Relaxed surfaces of HfMgF6 (Fm-3m)

Miller indices refer to the conventional cell with roughly a = 8.0 Å. A slab's termination, or an adsorbate's site, needn't be the most stable one. Unless it was free, the lattice is the bulk crystal's, which may come from another functional.

A (100) slab (18 F, 3 Hf and 3 Mg atoms), relaxed in r2SCAN:
24
Lattice="5.6229 0 0 0 5.6229 0 0 0 26.9504" pbc="T T F"
F 0 0 7.478
Hf 0 0 9.38
F 1.435 1.435 9.414
F 4.188 1.435 9.414
F 1.435 4.188 9.414
F 4.188 4.188 9.414
Mg 2.811 2.811 9.592
F 0 0 11.444
F 2.811 2.811 11.488
Mg 0 0 13.475
F 1.4 1.4 13.475
F 4.223 1.4 13.475
Hf 2.811 2.811 13.475
F 1.4 4.223 13.475
F 4.223 4.223 13.475
F 0 0 15.506
F 2.811 2.811 15.462
Mg 2.811 2.811 17.358
F 1.435 1.435 17.536
F 4.188 1.435 17.536
F 1.435 4.188 17.536
F 4.188 4.188 17.536
Hf 0 0 17.57
F 0 0 19.472

A (100) slab (18 F, 3 Hf and 3 Mg atoms), relaxed in r2SCAN with the first 8 atoms held:
24
Lattice="5.6229 0 0 0 5.6229 0 0 0 24.9512" pbc="T T F"
Mg 0 0 11.476
F 1.398 1.398 11.476
F 4.225 1.398 11.476
Hf 2.811 2.811 11.476
F 1.398 4.225 11.476
F 4.225 4.225 11.476
F 0 0 13.453
F 2.811 2.811 13.475
F 1.409 1.409 7.146
F 4.213 1.409 7.146
F 1.409 4.213 7.146
F 4.213 4.213 7.146
Hf 0 0 7.396
Mg 2.811 2.811 7.507
F 0 0 9.305
F 2.811 2.811 9.343
F 1.417 1.417 15.375
F 4.206 1.417 15.375
F 1.417 4.206 15.375
F 4.206 4.206 15.375
Hf 0 0 15.607
Mg 2.811 2.811 15.636
F 0 0 17.479
F 2.811 2.811 17.527
